Relaxed structures from a DFT study of these cases:
- an O vacancy with added 2 H near the interface of orthorhombic Hf0.5Zr0.5O2(100) on amorphous SiO2
- an O vacancy near the interface of orthorhombic Hf0.5Zr0.5O2(100) on amorphous SiO2

They can include metastable forms and reference structures, such as a clean host or a free molecule. Learned potentials proposed many of the starting structures, and made any amorphous part.

A periodic cell (H2Hf25O173Si37Zr25, charge +2), relaxed in HSE06:
262
Lattice="11.3069 0 0 0.0483 11.343 0 0 0 25.8547" pbc="T T T"
O 9.686 7.976 0.016
O 11.201 10.252 0.053
O 6.743 1.06 0.182
O 2.878 5.994 0.154
O 4.952 7.645 0.231
O 9.31 1.88 0.289
O 0.338 6.769 0.323
O 7.264 8.838 0.264
O 4.894 4.121 0.417
O 2.452 10.914 0.377
Zr 2.421 1.822 0.943
Zr 9.116 4.113 0.942
Hf 1.091 4.958 0.925
Hf 3.554 9.275 1.032
Zr 11.291 8.585 1.192
Zr 4.645 5.836 1.281
Zr 6.829 10.683 1.275
Hf 10.465 0.593 1.429
Hf 5.919 2.772 1.363
Hf 8.227 7.389 1.4
O 4.244 1.609 1.798
O 10.911 3.713 1.848
O 8.788 10.736 1.763
O 6.584 6.199 1.879
O 1.855 8.458 1.896
O 7.691 3.326 2.437
O 2.022 3.401 2.449
O 5.329 10.095 2.423
O 0.927 1.088 2.461
O 8.886 5.607 2.597
O 9.905 7.927 2.562
O 3.218 5.588 2.659
O 4.156 7.925 2.665
O 11.032 10.223 2.694
O 6.484 1.022 2.753
O 0.712 6.153 2.949
O 5.299 4.032 3.018
O 7.488 8.678 2.979
O 9.796 1.624 3.109
O 3.017 10.752 3.051
Zr 4.596 0.508 3.606
Zr 0.26 2.844 3.6
Zr 7.054 5.112 3.64
Zr 2.418 7.323 3.598
Zr 9.262 9.694 3.707
Hf 7.956 1.813 4.01
Hf 3.43 4.075 4.003
Hf 10.306 6.298 4.005
Hf 5.647 8.592 3.959
Hf 1.257 10.88 3.975
O 3.52 1.988 4.49
O 10.355 4.246 4.535
O 5.839 6.538 4.491
O 1.268 8.795 4.524
O 8.112 11.105 4.548
O 0.521 1.28 5.031
O 7.311 3.559 5.065
O 2.764 5.815 5.118
O 9.58 8.094 5.059
O 5.073 10.347 5.051
O 1.686 3.549 5.236
O 8.476 5.827 5.233
O 6.199 1.296 5.349
O 3.959 8.081 5.284
O 10.715 10.377 5.272
O 4.696 4.267 5.72
O 0.189 6.536 5.726
O 6.974 8.83 5.688
O 2.478 11.089 5.734
O 9.184 2.033 5.76
Zr 0.079 8.629 6.248
Zr 2.322 1.796 6.266
Zr 9.119 4.084 6.277
Zr 4.586 6.338 6.26
Zr 6.858 10.89 6.271
Hf 10.373 0.633 6.582
Hf 5.872 2.884 6.647
Hf 1.369 5.134 6.631
Hf 8.13 7.429 6.575
Hf 3.659 9.68 6.611
O 6.434 6.258 7.132
O 4.138 1.774 7.229
O 10.946 4.001 7.192
O 1.919 8.589 7.167
O 8.675 10.861 7.196
O 0.82 1.142 7.591
O 7.632 3.456 7.725
O 3.146 5.668 7.684
O 9.887 7.974 7.654
O 5.418 10.248 7.697
O 11.033 10.218 7.82
O 1.99 3.399 7.934
O 8.795 5.702 7.861
O 4.269 7.998 7.897
O 6.525 1.175 7.99
O 0.764 6.294 8.344
O 7.521 8.582 8.35
O 9.776 1.785 8.431
O 5.27 3.995 8.421
O 3.08 10.846 8.379
Zr 0.175 2.89 8.921
Zr 6.957 5.245 8.892
Zr 2.494 7.431 8.853
Zr 9.209 9.757 8.854
Zr 4.75 0.641 8.955
Hf 1.221 10.847 9.097
Hf 10.225 6.446 9.173
Hf 7.931 1.952 9.328
Hf 3.452 4.03 9.293
Hf 5.706 8.726 9.29
O 5.706 6.644 9.707
O 1.242 8.792 9.705
O 10.413 4.424 9.897
O 3.554 1.973 10.004
O 8.311 11.307 9.994
O 0.654 1.22 10.094
O 2.741 5.801 10.233
O 9.648 8.184 10.256
O 10.709 10.413 10.338
O 5.084 10.463 10.34
O 7.318 3.732 10.409
O 8.444 6.001 10.408
O 6.212 1.465 10.627
O 1.622 3.525 10.6
O 3.852 8.191 10.593
O 7.036 8.999 10.948
O 4.664 4.324 11.047
O 9.187 2.258 11.135
O 0.128 6.65 11.053
O 2.241 10.837 11.11
Zr 4.488 6.391 11.428
Zr 0.095 8.768 11.389
Zr 2.186 1.544 11.491
Zr 9.044 4.309 11.499
Hf 9.987 0.465 11.641
Hf 1.239 5.197 11.71
Zr 6.785 11.005 11.681
Hf 8.232 7.584 11.834
Hf 5.926 3.063 12.086
O 6.41 6.389 12.15
H 1.885 8.391 12.204
Hf 3.502 9.617 12.174
O 10.891 4.056 12.548
O 0.283 1.521 12.589
O 8.492 11.16 12.609
O 2.851 5.937 12.779
O 3.488 0.964 12.931
O 9.915 8.201 12.869
O 10.998 10.342 12.901
O 8.808 5.833 13.006
O 6.095 1.296 13.131
O 5.211 10.408 13.107
O 7.472 3.837 13.208
O 4.62 7.71 13.173
O 1.888 3.351 13.27
Si 0.285 2.891 13.416
O 4.525 3.445 13.533
O 7.296 8.296 13.53
Si 6.12 7.242 13.571
Si 4.811 0.533 13.787
O 0.787 5.964 13.887
Si 10.352 9.311 13.995
O 2.689 9.825 13.992
Si 7.826 5.168 14.149
Si 2.367 6.197 14.34
H 0.03 6.419 14.266
Si 3.18 3.522 14.369
O 6.494 6.025 14.608
O 0.356 8.668 14.699
O 11.028 2.7 14.861
O 2.943 4.934 15.126
Si 1.906 8.99 15.104
O 9.255 9.613 15.127
O 2.587 7.509 15.192
O 4.742 0.699 15.401
O 2.857 2.382 15.459
O 8.711 4.996 15.48
O 0.32 0.316 15.966
Si 11.023 1.788 16.201
Si 4.09 1.857 16.376
O 9.547 7.348 16.404
O 5.036 3.179 16.525
O 9.473 1.608 16.588
Si 9.246 8.938 16.629
O 1.818 9.637 16.584
Si 9.392 5.773 16.747
O 10.793 5.024 17.055
Si 0.571 10.523 17.129
O 0.519 2.645 17.304
O 7.467 3.095 17.318
O 7.833 9.134 17.43
O 10.516 9.649 17.357
Si 6.011 3.604 17.754
O 3.649 1.414 17.866
Si 8.666 2.189 17.862
Si 11.068 3.819 18.129
O 6.072 5.178 18.149
O 8.602 5.594 18.111
O 0.905 11.317 18.49
O 8.061 0.961 18.693
O 9.711 3.116 18.693
Si 7.092 8.921 18.901
O 5.525 2.76 19.035
Si 7.308 5.821 19.022
O 5.477 9.06 19.172
Si 4.227 1.854 19.343
O 0.656 4.327 19.337
O 7.318 7.39 19.312
O 1.276 6.888 19.68
O 7.803 9.972 19.895
Si 8.462 0.072 19.979
O 0.563 9.358 20.048
Si 0.332 10.933 19.962
O 10.087 11.25 20.023
O 4.686 0.535 20.121
O 3.271 2.659 20.385
O 7.443 5.054 20.423
Si 1.159 5.43 20.374
O 3.089 8.705 20.39
Si 1.553 8.221 20.56
Si 4.693 8.786 20.593
O 2.626 5.09 20.918
O 0.991 0.405 21.142
O 5.071 4.333 21.231
O 8.036 0.877 21.285
O 5.2 7.444 21.349
Si 3.553 3.896 21.431
Si 4.685 0.159 21.701
Si 6.575 4.601 21.706
O 0.181 5.52 21.664
O 5.057 9.934 21.679
O 1.07 7.936 22.084
O 7.23 3.246 22.263
O 3.267 0.421 22.373
Si 7.252 1.651 22.428
O 5.762 1.041 22.516
Si 1.693 0.626 22.563
O 6.496 5.761 22.836
Si 0.45 6.623 22.825
Si 5.471 7.017 22.888
O 3.339 3.656 23.025
O 1.378 2.096 23.164
O 4.096 6.681 23.655
O 10.404 6.768 23.689
O 1.241 10.894 23.681
O 8.08 1.388 23.798
O 6.179 8.21 23.752
O 1.611 6.216 23.859
Si 2.489 2.828 24.126
Si 2.831 6.932 24.657
O 3.301 1.729 24.975
O 2.666 8.457 25.174
Si 7.931 1.896 25.292
Si 10.191 6.437 25.273
Si 5.89 8.668 25.251
Si 1.145 11.084 25.263
O 1.858 3.561 25.491
O 10.68 4.789 25.528
O 5.219 10.091 25.649
O 7.443 3.396 25.661
O 0.594 1.204 25.793
O 8.647 5.89 25.836

A periodic cell (H2Hf25O173Si37Zr25, charge +2), relaxed in HSE06:
262
Lattice="11.3069 0 0 0.0483 11.343 0 0 0 25.8547" pbc="T T T"
O 9.671 7.972 0.009
O 11.186 10.246 0.045
O 2.869 5.99 0.132
O 6.728 1.058 0.171
O 4.941 7.647 0.243
O 9.297 1.871 0.275
O 0.327 6.765 0.31
O 7.252 8.838 0.265
O 4.888 4.116 0.39
O 2.436 10.908 0.374
Zr 2.407 1.811 0.936
Zr 9.105 4.107 0.925
Hf 1.085 4.954 0.904
Hf 3.543 9.276 1.036
Zr 11.273 8.58 1.184
Hf 5.907 2.768 1.342
Zr 4.632 5.822 1.264
Zr 6.813 10.683 1.268
Hf 10.451 0.586 1.417
Hf 8.211 7.386 1.392
O 4.231 1.612 1.793
O 10.898 3.712 1.832
O 8.773 10.732 1.756
O 6.569 6.196 1.864
O 1.84 8.451 1.878
O 7.674 3.323 2.418
O 2.003 3.394 2.435
O 5.316 10.091 2.421
O 0.91 1.085 2.451
O 3.187 5.584 2.623
O 8.867 5.604 2.591
O 9.887 7.926 2.555
O 6.469 1.02 2.74
O 4.13 7.931 2.689
O 11.018 10.219 2.686
O 0.688 6.157 2.935
O 5.279 4.044 2.989
O 7.472 8.67 2.981
O 3.003 10.754 3.038
O 9.78 1.625 3.095
Zr 4.584 0.506 3.601
Zr 0.24 2.842 3.585
Zr 7.038 5.114 3.623
Zr 2.383 7.314 3.585
Zr 9.242 9.695 3.698
Hf 7.941 1.812 3.993
Hf 3.411 4.074 3.973
Hf 10.283 6.302 3.995
Hf 5.631 8.591 3.967
Hf 1.246 10.879 3.967
O 3.503 1.989 4.474
O 10.34 4.25 4.521
O 5.832 6.535 4.481
O 1.259 8.8 4.512
O 8.096 11.108 4.538
O 0.508 1.28 5.021
O 7.296 3.561 5.045
O 5.053 10.346 5.049
O 2.751 5.81 5.082
O 9.561 8.097 5.054
O 1.67 3.549 5.218
O 8.46 5.833 5.24
O 6.182 1.298 5.331
O 3.977 8.07 5.34
O 10.7 10.38 5.26
O 9.17 2.039 5.742
O 4.69 4.269 5.684
O 0.179 6.548 5.703
O 6.966 8.839 5.693
O 2.47 11.09 5.728
Zr 0.054 8.638 6.236
Zr 2.312 1.798 6.251
Zr 9.103 4.086 6.264
Zr 4.582 6.308 6.25
Zr 6.841 10.895 6.268
Hf 10.358 0.639 6.569
Hf 5.868 2.891 6.624
Hf 1.35 5.138 6.596
Hf 8.11 7.44 6.581
Hf 3.644 9.682 6.632
O 6.413 6.29 7.14
O 1.891 8.592 7.145
O 4.128 1.801 7.209
O 10.928 4.013 7.169
O 8.66 10.872 7.185
O 0.805 1.159 7.58
O 3.115 5.684 7.636
O 7.624 3.463 7.705
O 9.864 7.986 7.653
O 5.402 10.261 7.694
O 11.018 10.228 7.814
O 1.975 3.417 7.92
O 8.771 5.716 7.881
O 6.513 1.194 7.969
O 4.208 8.047 8.024
O 0.723 6.306 8.316
O 9.771 1.796 8.405
O 5.262 4.04 8.368
O 7.497 8.609 8.382
O 3.058 10.883 8.369
Zr 2.407 7.428 8.834
Zr 4.739 0.661 8.93
Zr 0.164 2.928 8.902
Zr 6.954 5.247 8.894
Zr 9.19 9.768 8.857
Hf 1.194 10.901 9.083
Hf 10.188 6.479 9.193
Hf 7.938 1.948 9.306
Hf 3.452 4.059 9.266
Hf 5.692 8.742 9.351
O 5.754 6.666 9.737
O 1.263 8.839 9.715
O 10.413 4.451 9.884
O 3.546 1.997 9.979
O 8.261 11.294 9.972
O 0.635 1.289 10.09
O 2.792 5.845 10.175
O 9.618 8.204 10.269
O 10.694 10.447 10.334
O 5.088 10.517 10.327
O 7.358 3.733 10.384
O 8.433 6.02 10.46
O 6.22 1.492 10.615
O 1.638 3.579 10.597
O 4.008 8.252 10.887
O 4.733 4.295 10.974
O 0.153 6.692 11.021
O 9.222 2.253 11.097
O 7.008 8.978 11.054
O 2.158 10.935 11.05
Zr 4.544 6.343 11.43
Zr 0.055 8.782 11.381
Zr 2.177 1.633 11.461
Zr 9.082 4.301 11.486
Hf 10.009 0.482 11.668
Hf 1.26 5.255 11.747
Zr 6.782 11.007 11.678
Hf 8.156 7.551 11.951
Hf 5.988 3.04 12.055
H 1.868 8.491 12.173
Hf 3.399 9.822 12.164
O 6.377 6.264 12.277
O 0.286 1.554 12.6
O 10.94 4.11 12.581
O 2.983 5.797 12.626
O 8.497 11.172 12.6
O 3.477 0.771 12.853
O 9.866 8.212 12.881
O 11.002 10.328 12.911
O 8.84 5.773 13.025
O 6.081 1.243 13.098
O 5.23 10.326 13.12
O 7.632 3.688 13.198
O 1.936 3.337 13.259
Si 0.327 2.925 13.432
O 4.54 3.321 13.44
O 7.171 8.075 13.705
Si 4.815 0.466 13.771
O 1.154 6.114 13.798
Si 6.123 6.89 13.822
O 4.516 7.083 13.761
Si 10.362 9.292 14.014
O 2.696 9.763 14.022
Si 8.018 4.97 14.197
Si 2.887 6.357 14.235
Si 3.244 3.551 14.335
H 0.454 6.465 14.354
O 0.358 8.659 14.726
O 6.656 5.678 14.755
O 11.085 2.739 14.879
O 3.212 4.989 15.038
O 9.24 9.59 15.121
Si 1.912 8.954 15.167
O 2.603 7.51 15.331
O 4.709 0.681 15.374
O 2.886 2.435 15.442
O 8.979 4.874 15.479
O 0.326 0.327 15.95
Si 11.062 1.808 16.204
Si 4.095 1.856 16.357
O 9.563 7.326 16.412
O 5.094 3.134 16.509
O 9.508 1.642 16.576
Si 9.239 8.915 16.622
O 1.799 9.658 16.621
Si 9.492 5.749 16.77
Si 0.541 10.541 17.128
O 10.901 5.075 17.185
O 0.566 2.648 17.312
O 7.503 3.077 17.349
O 10.489 9.661 17.349
O 7.82 9.107 17.412
O 3.635 1.424 17.846
Si 6.035 3.57 17.758
Si 8.718 2.183 17.875
O 8.601 5.551 18.068
Si 11.136 3.801 18.181
O 6.077 5.144 18.157
O 0.775 0.025 18.484
O 8.148 0.923 18.682
O 9.761 3.104 18.713
Si 7.09 8.89 18.884
O 5.536 2.719 19.029
Si 7.328 5.792 19.004
O 5.476 9.017 19.157
Si 4.217 1.842 19.33
O 7.341 7.362 19.291
O 0.728 4.24 19.412
O 1.29 6.843 19.679
O 7.784 9.95 19.878
Si 8.473 0.033 19.986
O 0.627 9.342 19.961
Si 0.333 10.91 19.962
O 4.643 0.507 20.1
O 10.083 11.152 20.128
O 3.284 2.663 20.382
O 7.473 5.04 20.416
Si 1.191 5.4 20.405
O 3.108 8.657 20.404
Si 1.565 8.193 20.535
Si 4.71 8.758 20.589
O 2.659 5.1 20.969
O 1.015 0.376 21.131
O 5.1 4.317 21.225
O 8.013 0.865 21.262
O 5.232 7.426 21.35
Si 3.583 3.886 21.439
Si 4.68 0.14 21.682
Si 6.602 4.593 21.7
O 0.187 5.507 21.674
O 5.077 9.92 21.66
O 1.028 7.949 22.05
O 7.253 3.237 22.263
O 3.273 0.383 22.384
Si 7.245 1.64 22.412
O 5.747 1.048 22.484
Si 1.7 0.605 22.558
O 6.515 5.748 22.837
Si 0.437 6.636 22.812
Si 5.487 7.001 22.89
O 3.373 3.63 23.031
O 1.395 2.082 23.15
O 4.107 6.671 23.653
O 10.391 6.772 23.68
O 1.229 10.883 23.676
O 8.063 1.36 23.787
O 1.608 6.246 23.839
O 6.182 8.198 23.76
Si 2.499 2.812 24.12
Si 2.834 6.939 24.643
O 3.299 1.712 24.978
O 2.675 8.462 25.163
Si 7.919 1.886 25.275
Si 10.18 6.434 25.261
Si 5.878 8.665 25.253
Si 1.131 11.076 25.256
O 1.855 3.551 25.476
O 10.67 4.785 25.51
O 7.436 3.388 25.639
O 5.208 10.089 25.646
O 0.58 1.198 25.783
O 8.637 5.886 25.829

A periodic cell (H2Hf25O173Si37Zr25, charge +1, net moment 1 μB), relaxed in HSE06:
262
Lattice="11.3069 0 0 0.0483 11.343 0 0 0 25.8547" pbc="T T T"
O 9.689 7.972 0.015
O 11.204 10.245 0.047
O 6.745 1.056 0.178
O 2.881 5.992 0.153
O 4.954 7.642 0.234
O 9.313 1.877 0.283
O 0.345 6.769 0.317
O 7.267 8.836 0.26
O 4.9 4.123 0.409
O 2.454 10.915 0.374
Zr 2.417 1.82 0.949
Zr 9.118 4.11 0.947
Hf 1.095 4.962 0.944
Hf 3.558 9.285 1.054
Zr 11.295 8.582 1.194
Zr 4.647 5.833 1.288
Zr 6.834 10.681 1.278
Hf 10.465 0.59 1.43
Hf 5.916 2.772 1.362
Hf 8.228 7.386 1.4
O 4.244 1.606 1.788
O 10.912 3.704 1.845
O 8.791 10.735 1.753
O 6.588 6.196 1.875
O 1.859 8.45 1.889
O 7.691 3.318 2.431
O 2.019 3.394 2.446
O 5.327 10.083 2.413
O 0.931 1.081 2.454
O 8.887 5.601 2.591
O 9.908 7.92 2.559
O 6.479 1.015 2.749
O 3.209 5.577 2.652
O 4.156 7.913 2.664
O 11.031 10.219 2.687
O 0.709 6.143 2.936
O 5.298 4.034 3.006
O 7.491 8.679 2.967
O 3.019 10.738 3.026
O 9.796 1.62 3.102
Zr 4.595 0.5 3.608
Zr 0.26 2.837 3.607
Zr 7.058 5.108 3.644
Zr 2.42 7.316 3.606
Zr 9.267 9.686 3.713
Hf 7.956 1.805 4.012
Hf 3.433 4.069 4.008
Hf 10.307 6.292 4.009
Hf 5.652 8.584 3.96
Hf 1.26 10.871 3.972
O 3.521 1.984 4.472
O 10.355 4.239 4.526
O 5.844 6.531 4.482
O 1.265 8.788 4.505
O 8.116 11.098 4.534
O 0.521 1.271 5.021
O 5.076 10.339 5.034
O 7.312 3.553 5.057
O 2.763 5.808 5.113
O 9.58 8.087 5.053
O 1.689 3.54 5.232
O 8.48 5.82 5.226
O 6.207 1.288 5.343
O 3.964 8.071 5.273
O 10.724 10.368 5.267
O 4.704 4.263 5.707
O 0.194 6.529 5.712
O 6.978 8.823 5.672
O 2.489 11.086 5.706
O 9.186 2.025 5.752
Zr 2.318 1.786 6.272
Zr 9.117 4.077 6.283
Zr 4.586 6.333 6.269
Zr 0.083 8.622 6.256
Zr 6.865 10.881 6.277
Hf 10.371 0.621 6.59
Hf 5.875 2.877 6.647
Hf 1.369 5.128 6.638
Hf 8.131 7.426 6.581
Hf 3.66 9.675 6.607
O 6.434 6.251 7.124
O 1.928 8.574 7.128
O 4.142 1.776 7.201
O 10.945 3.99 7.178
O 8.682 10.841 7.179
O 0.817 1.14 7.582
O 9.895 7.964 7.643
O 7.637 3.445 7.721
O 3.152 5.649 7.673
O 5.417 10.241 7.669
O 11.045 10.212 7.821
O 1.984 3.393 7.929
O 8.79 5.696 7.851
O 4.271 7.992 7.887
O 6.52 1.172 7.981
O 0.759 6.291 8.329
O 7.519 8.575 8.331
O 3.074 10.862 8.342
O 9.771 1.763 8.422
O 5.274 3.99 8.41
Zr 4.744 0.635 8.946
Zr 0.17 2.872 8.92
Zr 6.963 5.229 8.896
Zr 2.485 7.439 8.86
Zr 9.23 9.744 8.875
Hf 1.228 10.823 9.128
Hf 10.217 6.438 9.177
Hf 7.932 1.925 9.34
Hf 3.454 4.037 9.281
Hf 5.716 8.712 9.28
O 5.71 6.623 9.701
O 1.309 8.81 9.678
O 10.377 4.387 9.863
O 3.561 1.99 9.966
O 8.264 11.278 9.956
O 0.658 1.218 10.098
O 2.743 5.803 10.231
O 9.586 8.159 10.234
O 10.694 10.415 10.347
O 5.107 10.454 10.286
O 7.311 3.714 10.413
O 8.437 5.974 10.409
O 6.197 1.46 10.633
O 1.622 3.534 10.592
O 3.872 8.177 10.594
O 4.656 4.31 11.044
O 0.111 6.593 11.014
O 7.01 8.976 10.954
O 9.188 2.234 11.136
O 2.345 10.897 11.088
Zr 4.493 6.381 11.428
Zr 0.085 8.696 11.429
Zr 2.209 1.569 11.477
Zr 9.048 4.288 11.492
Hf 10.021 0.441 11.672
Hf 1.257 5.197 11.717
Zr 6.766 10.987 11.67
Hf 8.236 7.58 11.839
Hf 5.926 3.061 12.094
O 6.407 6.376 12.158
H 1.896 8.332 12.249
Hf 3.453 9.571 12.165
O 10.898 4.058 12.538
O 0.321 1.536 12.591
O 8.466 11.156 12.578
O 2.865 5.933 12.785
O 9.853 8.206 12.927
O 3.481 1.092 12.967
O 8.809 5.822 13
O 10.957 10.395 12.97
O 6.09 1.299 13.144
O 5.139 10.437 13.076
O 7.478 3.827 13.217
O 4.612 7.7 13.183
O 1.892 3.404 13.282
Si 0.302 2.906 13.412
O 7.27 8.307 13.531
O 4.553 3.507 13.559
Si 6.114 7.236 13.573
Si 4.785 0.559 13.779
O 0.778 5.979 13.917
Si 10.332 9.321 14.013
O 2.64 9.858 13.984
Si 7.831 5.165 14.145
H 0.088 6.593 14.191
Si 2.367 6.223 14.337
Si 3.193 3.562 14.373
O 6.503 6.024 14.615
O 0.318 8.677 14.762
O 11.034 2.71 14.854
O 2.946 4.969 15.14
Si 1.879 9.012 15.102
O 2.581 7.54 15.184
O 9.235 9.634 15.156
O 4.725 0.707 15.402
O 2.862 2.425 15.468
O 8.712 5 15.485
O 0.315 0.327 15.972
Si 11.026 1.802 16.192
Si 4.087 1.871 16.372
O 9.537 7.359 16.431
O 5.048 3.183 16.538
O 9.474 1.63 16.582
Si 9.242 8.951 16.641
O 1.817 9.656 16.593
Si 9.39 5.78 16.747
O 10.791 5.034 17.07
Si 0.563 10.533 17.133
O 0.521 2.655 17.301
O 7.474 3.101 17.343
O 10.509 9.663 17.381
O 7.829 9.144 17.451
Si 6.014 3.606 17.768
O 3.645 1.429 17.867
Si 8.677 2.192 17.867
Si 11.072 3.823 18.131
O 8.6 5.593 18.115
O 6.069 5.18 18.168
O 0.891 11.335 18.496
O 8.084 0.949 18.687
O 9.721 3.113 18.705
Si 7.092 8.922 18.913
O 5.528 2.759 19.048
Si 7.313 5.823 19.03
O 5.475 9.057 19.18
Si 4.223 1.858 19.343
O 0.663 4.324 19.341
O 7.322 7.392 19.328
O 1.276 6.888 19.682
O 7.793 9.976 19.915
Si 8.463 0.071 19.986
O 0.576 9.364 20.041
Si 0.332 10.938 19.966
O 4.676 0.534 20.12
O 10.085 11.235 20.06
O 3.274 2.664 20.392
O 7.45 5.055 20.432
Si 1.163 5.43 20.377
O 3.091 8.699 20.4
Si 1.553 8.221 20.562
Si 4.694 8.785 20.601
O 2.632 5.096 20.92
O 0.996 0.411 21.143
O 5.073 4.34 21.239
O 8.028 0.898 21.275
Si 3.556 3.9 21.439
O 5.204 7.445 21.356
Si 4.682 0.162 21.701
Si 6.577 4.607 21.714
O 0.186 5.519 21.667
O 5.055 9.937 21.683
O 1.057 7.941 22.082
O 7.228 3.252 22.277
O 3.267 0.425 22.375
Si 7.25 1.656 22.431
O 5.76 1.046 22.512
Si 1.692 0.632 22.568
O 6.502 5.767 22.843
Si 0.452 6.624 22.828
Si 5.473 7.02 22.897
O 3.337 3.66 23.03
O 1.377 2.103 23.163
O 4.099 6.68 23.658
O 10.404 6.762 23.69
O 1.24 10.896 23.679
O 8.079 1.383 23.797
O 6.178 8.217 23.754
O 1.62 6.225 23.853
Si 2.487 2.831 24.135
Si 2.835 6.938 24.665
O 3.298 1.727 24.972
O 2.674 8.463 25.173
Si 7.932 1.893 25.293
Si 10.195 6.432 25.277
Si 5.888 8.669 25.258
Si 1.146 11.081 25.264
O 1.859 3.562 25.497
O 10.685 4.788 25.533
O 5.219 10.092 25.649
O 7.446 3.393 25.656
O 0.592 1.201 25.788
O 8.649 5.885 25.832
